Relaxed point defects in Cu2SnSeS2 (Cc)

Each is one defect in a periodic cell, named by the atoms that it adds and removes. Nearby atoms may have rearranged, and its site needn't be the most stable one. Unless it was free, the lattice is the bulk crystal's, which may come from another functional.

Cu in place of one Se atom (Cu17S16Se7Sn8, charge -3), loosely relaxed in r2SCAN:
48
Lattice="-5.6299 -5.8494 6.3906 -5.6299 5.8494 6.3906 -7.873 -5.8494 -6.3659" pbc="T T T"
S -9.113 -6.789 -3.274
S -9.162 -3.192 -3.229
Cu -6.986 -2.8 -2.488
Cu -10.341 -8.452 -2.323
Cu -10.111 -5.018 -2.288
S -6.689 -2.714 -0.209
S -10.211 -4.861 0
S -13.423 -2.652 -0.027
Se -10.038 -1.076 0.028
Se -3.251 -1.093 -0.033
Cu -13.34 -6.998 0.514
Sn -7.845 -4.67 0.646
Cu -11.331 -3.034 0.834
Cu -4.581 -2.974 0.751
Cu -7.64 -0.901 0.844
Cu -0.996 -0.858 0.816
Cu -10.749 -6.832 0.941
S -12.337 -6.881 2.505
S -4.475 -2.98 3.03
S -11.189 -3.142 3.13
S -7.942 -0.988 3.133
S -7.691 2.784 3.07
Se -7.757 -4.733 3.203
Se -14.804 -4.542 3.246
Se -11.157 1.157 3.224
Se -4.575 0.939 3.334
Sn -9.347 -7.059 3.544
Sn -15.805 -6.891 3.754
Cu -12.472 -4.951 3.767
Sn -12.393 -1.132 3.775
Cu -5.414 -4.846 3.942
Cu -9.057 -2.784 4.03
Cu -8.756 0.995 4.004
Cu -5.646 3.091 4.058
Sn -5.797 -1.404 4.361
S -12.426 -4.92 6.147
S -5.722 -4.834 6.239
S -15.567 -2.765 6.313
S -8.987 -2.798 6.341
S -9.147 1.068 6.276
Se -12.286 -1.106 6.399
Sn -6.703 1.061 6.855
Sn -16.917 -4.679 6.993
Sn -10.168 -4.847 7.116
Cu -13.429 -3.166 7.188
Cu -6.954 -3.244 7.243
Cu -9.923 -0.873 7.182
S -10.259 -0.977 9.472

Cu in place of one Sn atom (Cu17S16Se8Sn7, charge -3), loosely relaxed in r2SCAN:
48
Lattice="-5.6299 -5.8494 6.3906 -5.6299 5.8494 6.3906 -7.873 -5.8494 -6.3659" pbc="T T T"
S -9.119 -6.842 -3.259
S -8.967 -3.065 -3.283
Cu -9.943 -4.904 -2.353
Cu -6.827 -2.853 -2.397
S -10.339 -4.886 -0.075
S -6.711 -2.763 -0.087
S -10.151 -8.763 -0.028
Se -3.313 -1.128 0.009
Se -13.485 -7.051 0.057
Se -10.16 -0.936 0.109
Sn -7.999 -4.717 0.571
Cu -11.101 -6.891 0.797
Cu -4.593 -3.085 0.778
Cu -11.326 -2.992 0.783
Cu -7.812 -0.944 0.761
Cu -0.908 -0.863 0.822
S -11.438 -6.842 3.102
S -4.427 -3.085 3.074
S -11.238 -3.048 3.113
S -8.018 -0.985 3.088
Se -11.199 1.123 3.061
S -7.831 2.774 3.104
Se -14.606 -4.726 3.244
Se -7.793 -4.739 3.21
Se -4.47 1.119 3.215
Sn -9.103 -6.976 3.761
Sn -5.699 -1.161 3.802
Sn -12.384 -0.992 3.797
Cu -8.927 0.935 3.936
Sn -15.803 -6.985 3.985
Cu -12.237 -4.905 4.004
Cu -9.109 -2.786 3.977
Cu -5.724 3.114 3.998
Cu -5.402 -4.907 4.053
Cu -15.846 -2.732 4.119
S -12.55 -4.861 6.307
S -5.659 -4.875 6.297
S -8.972 -2.775 6.291
S -9.133 0.975 6.263
S -5.587 3.126 6.305
Se -12.356 -1.121 6.453
Cu -17.012 -4.698 6.967
Sn -10.22 -4.738 6.965
Sn -6.793 1.11 6.973
Cu -6.853 -3.199 7.161
Cu -13.693 -3.084 7.178
Cu -9.984 -0.927 7.177
S -10.219 -0.976 9.48

Cu in place of one Sn atom (Cu17S16Se8Sn7, charge -2, atomic moments summing to 0.9 μB), relaxed in r2SCAN:
48
Lattice="-5.6299 -5.8494 6.3906 -5.6299 5.8494 6.3906 -7.873 -5.8494 -6.3659" pbc="T T T"
S -9.128 -6.84 -3.258
S -8.961 -3.057 -3.279
Cu -9.951 -4.896 -2.362
Cu -6.82 -2.83 -2.4
S -10.309 -4.875 -0.076
S -6.713 -2.769 -0.089
S -10.148 -8.759 -0.024
Se -13.473 -7.036 0.049
Se -3.332 -1.14 0.027
Se -10.158 -0.935 0.101
Sn -7.983 -4.724 0.591
Cu -11.093 -6.885 0.786
Cu -4.612 -3.106 0.809
Cu -11.326 -2.995 0.778
Cu -7.81 -0.948 0.757
Cu -0.937 -0.877 0.811
S -11.413 -6.832 3.093
S -11.229 -3.055 3.107
S -4.433 -3.101 3.107
S -8.017 -0.979 3.083
Se -11.205 1.144 3.064
S -7.835 2.772 3.088
Se -14.601 -4.727 3.226
Se -7.803 -4.738 3.231
Se -4.466 1.115 3.216
Sn -9.09 -6.977 3.782
Sn -5.702 -1.152 3.799
Sn -12.388 -1.005 3.764
Cu -8.925 0.944 3.937
Sn -15.807 -6.976 3.973
Cu -12.242 -4.906 3.999
Cu -9.111 -2.768 3.985
Cu -5.729 3.104 3.993
Cu -5.423 -4.925 4.071
Cu -15.846 -2.745 4.114
S -12.542 -4.866 6.302
S -5.654 -4.884 6.328
S -8.962 -2.776 6.297
S -9.149 0.975 6.256
S -5.59 3.115 6.3
Se -12.346 -1.118 6.418
Cu -17.014 -4.668 6.993
Sn -10.215 -4.736 6.973
Sn -6.803 1.107 6.963
Cu -6.85 -3.201 7.165
Cu -13.681 -3.084 7.163
Cu -9.987 -0.932 7.177
S -10.228 -0.979 9.478

Sn in place of one S atom (Cu16S15Se8Sn9, charge -2), relaxed in r2SCAN:
48
Lattice="-5.6299 -5.8494 6.3906 -5.6299 5.8494 6.3906 -7.873 -5.8494 -6.3659" pbc="T T T"
S -9.101 -6.846 -3.291
S -8.942 -3.042 -3.266
Cu -9.948 -4.913 -2.413
Cu -6.801 -2.773 -2.424
S -10.303 -4.906 -0.125
S -13.28 -2.794 -0.06
S -6.917 -2.727 -0.116
Se -13.344 -6.94 0.094
Se -3.372 -1.859 0.053
Se -10.032 -0.996 0.071
Sn -8.035 -4.756 0.62
Cu -10.997 -6.884 0.791
Cu -11.186 -3.032 0.805
Cu -7.64 -0.746 0.802
Cu -5.14 -3.081 1.178
S -11.285 -6.864 3.073
S -11.118 -3.034 3.09
S -7.91 -0.981 3.062
Se -4.362 1.128 3.084
Se -14.461 -4.71 3.232
Se -7.886 -4.73 3.245
Se -11.152 1.137 3.159
S -4.456 -3.072 3.288
Cu -8.764 1.014 3.65
Sn -12.398 -1.098 3.804
Sn -9.001 -7.084 3.916
Sn -15.733 -6.897 3.869
Cu -12.119 -4.914 3.897
Sn -5.598 -1.003 3.853
Cu -15.768 -2.786 4.044
Cu -5.6 3.028 4.019
Cu -9.073 -2.686 4.065
Cu -5.551 -4.856 4.177
Sn -9.498 1.036 6.115
S -12.278 -4.877 6.198
S -6.273 -4.894 6.32
S -15.679 -2.908 6.323
S -9.032 -2.335 6.337
Se -12.524 -1.21 6.428
Sn -9.738 -4.776 6.682
Sn -17.296 -4.71 6.904
Sn -6.824 1.169 6.913
Cu -13.603 -3.38 7.158
Cu -6.975 -2.897 7.208
Cu -6.7 4.729 7.157
Cu -10.361 -0.97 7.47
S -13.276 -3.032 9.37
S -10.244 -0.893 9.688

Sn in place of one Se atom (Cu16S16Se7Sn9, charge -2), loosely relaxed in r2SCAN:
48
Lattice="-5.6299 -5.8494 6.3906 -5.6299 5.8494 6.3906 -7.873 -5.8494 -6.3659" pbc="T T T"
S -9.119 -6.796 -3.202
S -8.993 -3.188 -3.124
Cu -6.845 -2.803 -2.349
Cu -10.087 -4.978 -2.188
S -11.085 -5.259 -0.115
S -6.536 -2.687 -0.113
Se -10.098 -1.262 0.008
Se -3.283 -1.052 0.049
Sn -13.24 -7.136 0.261
Sn -8.309 -4.396 0.346
Cu -4.498 -3.051 0.747
Cu -7.702 -0.934 0.679
Cu -11.529 -3.196 0.814
Cu -1.007 -0.818 0.891
Cu -10.788 -7.093 1.104
S -4.416 -3.037 3.006
S -7.993 -0.971 2.97
Se -7.811 -4.677 3.137
S -11.177 -3.03 3.089
Se -4.495 1.146 3.097
S -7.829 2.79 3.102
Se -14.599 -4.692 3.229
Se -11.196 1.109 3.215
S -11.322 -6.835 3.258
Sn -15.81 -6.948 3.769
Sn -8.946 -6.877 3.813
Sn -5.7 -1.124 3.844
Cu -5.475 -4.851 3.906
Sn -12.425 -1.123 3.925
Cu -8.807 0.907 3.945
Cu -12.227 -4.853 3.963
Cu -15.867 -2.746 4.007
Cu -9.035 -2.742 3.977
Cu -5.725 3.106 3.995
S -5.751 -4.86 6.232
S -12.541 -4.786 6.247
S -9.144 1.003 6.226
S -15.631 -2.925 6.293
S -8.895 -2.725 6.295
S -5.716 3.204 6.296
Se -12.369 -0.926 6.463
Sn -10.221 -4.683 6.916
Sn -6.794 1.092 6.87
Sn -16.936 -4.855 7.004
Cu -13.521 -2.961 7.219
Cu -9.96 -0.891 7.184
Cu -6.943 -3.295 7.369
S -10.267 -0.96 9.466

Sn in place of one Cu atom (Cu15S16Se8Sn9, charge +3), loosely relaxed in r2SCAN:
48
Lattice="-5.6299 -5.8494 6.3906 -5.6299 5.8494 6.3906 -7.873 -5.8494 -6.3659" pbc="T T T"
S -9.159 -6.83 -3.276
S -8.944 -3.06 -3.25
Cu -10 -4.894 -2.463
Cu -6.856 -2.798 -2.351
S -10.214 -4.722 -0.166
S -6.701 -2.718 -0.081
Se -10.028 -1.093 0.032
Se -3.347 -1.138 0.064
Sn -7.81 -4.726 0.648
Sn -11.168 -6.793 0.779
Cu -4.614 -3.109 0.812
Cu -11.357 -2.998 0.796
Cu -0.993 -0.936 0.807
Cu -7.687 -0.908 0.852
S -11.206 -3.059 3.087
S -4.446 -3.113 3.099
S -8.045 -0.987 3.101
S -7.826 2.713 3.11
S -11.373 -6.832 3.245
Se -7.839 -4.661 3.248
Se -4.476 1.149 3.22
Se -14.564 -4.742 3.256
Se -11.213 1.105 3.266
Sn -5.695 -1.126 3.658
Sn -15.862 -6.964 3.795
Sn -12.478 -1.142 3.823
Sn -8.907 -6.974 3.863
Cu -12.211 -4.868 4.015
Cu -5.49 -4.916 3.986
Cu -15.854 -2.787 3.964
Cu -9.134 -2.739 4.013
Cu -8.854 0.912 4.006
Cu -5.74 3.102 3.99
S -12.502 -4.881 6.283
S -5.834 -4.874 6.263
S -15.661 -2.937 6.261
S -8.965 -2.737 6.292
S -9.178 0.965 6.278
S -5.574 3.116 6.271
Se -12.348 -1.167 6.444
Se -5.774 -1.155 6.393
Sn -10.183 -4.701 6.988
Sn -6.898 1.256 7.026
Sn -17.063 -4.869 7.073
Cu -13.573 -3.127 7.233
Cu -10 -0.932 7.207
Cu -6.94 -3.177 7.251
S -10.305 -0.974 9.477

Sn in place of one Cu atom (Cu15S16Se8Sn9, charge +1), loosely relaxed in r2SCAN:
48
Lattice="-5.6299 -5.8494 6.3906 -5.6299 5.8494 6.3906 -7.873 -5.8494 -6.3659" pbc="T T T"
S -9.131 -6.848 -3.319
Cu -10.032 -5.004 -2.426
Sn -7.161 -2.115 -2.139
S -10.239 -4.781 -0.168
Se -13.421 -7.008 0.038
Se -10.11 -1.107 0.039
Se -3.31 -1.172 0.061
S -6.605 -2.864 0.345
Cu -11.013 -6.775 0.551
Sn -7.981 -4.82 0.708
Cu -11.366 -3.073 0.812
Cu -4.428 -3.176 0.924
Cu -7.765 -0.938 0.866
S -11.023 -6.597 2.845
S -14.956 -8.996 2.918
S -11.276 -3.042 3.094
S -8.094 -0.98 3.139
S -7.809 2.691 3.076
Se -14.573 -4.794 3.217
S -4.365 -3.078 3.182
Se -4.509 1.051 3.212
Se -7.801 -4.675 3.304
Se -11.269 1.227 3.29
Sn -16.006 -6.964 3.778
Sn -8.847 -6.986 3.849
Sn -5.747 -1.177 3.779
Sn -12.468 -1.073 3.821
Cu -12.176 -4.972 3.952
Cu -5.45 -4.871 4.02
Cu -15.75 -2.787 4.007
Cu -9.191 -2.768 3.973
Cu -8.889 0.949 4.024
Cu -5.737 3.023 3.987
S -9.03 -2.772 6.246
S -12.497 -4.937 6.256
S -5.763 -4.898 6.284
S -15.635 -2.813 6.282
S -9.107 0.918 6.311
S -5.573 3.054 6.266
Se -12.344 -1.154 6.435
Sn -10.185 -4.759 6.986
Sn -16.958 -4.69 7.03
Cu -6.905 -3.102 7.023
Sn -6.78 1.087 6.967
Cu -13.559 -3.15 7.177
Cu -9.998 -0.963 7.212
Cu -6.573 4.878 7.16
S -10.424 -0.978 9.466

Sn in place of one Cu atom (Cu15S16Se8Sn9, charge +2, atomic moments summing to 0.8 μB), loosely relaxed in r2SCAN:
48
Lattice="-5.6299 -5.8494 6.3906 -5.6299 5.8494 6.3906 -7.873 -5.8494 -6.3659" pbc="T T T"
S -9.144 -6.836 -3.288
Cu -9.968 -4.882 -2.51
Cu -6.883 -2.818 -2.32
S -10.116 -4.611 -0.233
S -6.687 -2.716 -0.055
Se -10.079 -1.111 0.028
Se -3.31 -1.133 0.11
Sn -7.816 -4.704 0.658
Sn -11.146 -6.754 0.795
Cu -4.602 -3.091 0.826
Cu -11.369 -3.039 0.832
Cu -7.732 -0.911 0.814
S -14.563 -8.885 3.09
S -11.211 -3.068 3.112
S -4.456 -3.102 3.105
S -8.07 -0.979 3.067
S -7.829 2.732 3.139
Se -14.544 -4.746 3.211
Se -4.462 1.141 3.224
Se -7.839 -4.68 3.261
Se -11.22 1.122 3.256
S -11.363 -6.848 3.411
Sn -5.729 -1.121 3.661
Sn -15.851 -6.956 3.792
Sn -12.468 -1.13 3.826
Sn -8.937 -6.976 3.911
Cu -15.848 -2.795 3.927
Cu -5.486 -4.92 3.983
Cu -9.128 -2.737 4.007
Cu -8.866 0.913 4.004
Cu -5.728 3.097 3.99
Cu -12.201 -4.863 4.058
S -15.608 -3 6.203
S -12.527 -4.859 6.322
S -5.81 -4.889 6.262
S -9 -2.762 6.289
Se -5.872 -1.172 6.325
S -9.204 0.973 6.277
S -5.569 3.081 6.273
Se -12.347 -1.147 6.454
Sn -10.203 -4.721 6.994
Sn -6.904 1.203 6.976
Sn -17.031 -4.828 7.05
Cu -6.965 -3.207 7.214
Cu -9.999 -0.937 7.204
Cu -6.584 4.894 7.194
Cu -13.584 -3.092 7.27
S -10.296 -0.977 9.475
